Relaxed crystal structures

SrPrAl3O7 (Cmm2), relaxed in r2SCAN:
{"group": "Cmm2", "cell": {"a": 11.15, "b": 11.112, "c": 5.205}, "sites": [["Sr", "4e", 0, 0.1606, 0], ["Pr", "4d", 0.3376, 0, 0.0197], ["Al", "4c", 0.25, 0.25, 0.5089], ["Al", "4d", 0.1441, 0, 0.4711], ["Al", "4e", 0, 0.3576, 0.5486], ["O", "2a", 0, 0, 0.3471], ["O", "2b", 0, 0.5, 0.6956], ["O", "4d", 0.1504, 0, 0.8024], ["O", "4e", 0, 0.3677, 0.2154], ["O", "8f", 0.1262, 0.2925, 0.6974], ["O", "8f", 0.2147, 0.1237, 0.3165]]}

Ca4Al6O13 (I-43m), relaxed in r2SCAN:
{"group": "I-43m", "cell": {"a": 8.795}, "sites": [["Ca", "8c", 0.1538, 0.1538, 0.1538], ["Al", "12d", 0.25, 0.5, 0], ["O", "2a", 0, 0, 0], ["O", "24g", 0.1397, 0.1397, 0.4101]]}

Al2SiTe (Pna21), relaxed in r2SCAN:
{"group": "Pna2_1", "cell": {"a": 7.275, "b": 8.387, "c": 6.93}, "sites": [["Si", "4a", 0.0869, 0.124, 0], ["Te", "4a", 0.4144, 0.1252, 0.5008], ["Al", "4a", 0.404, 0.1493, 0.8973], ["Al", "4a", 0.0655, 0.1021, 0.3503]]}
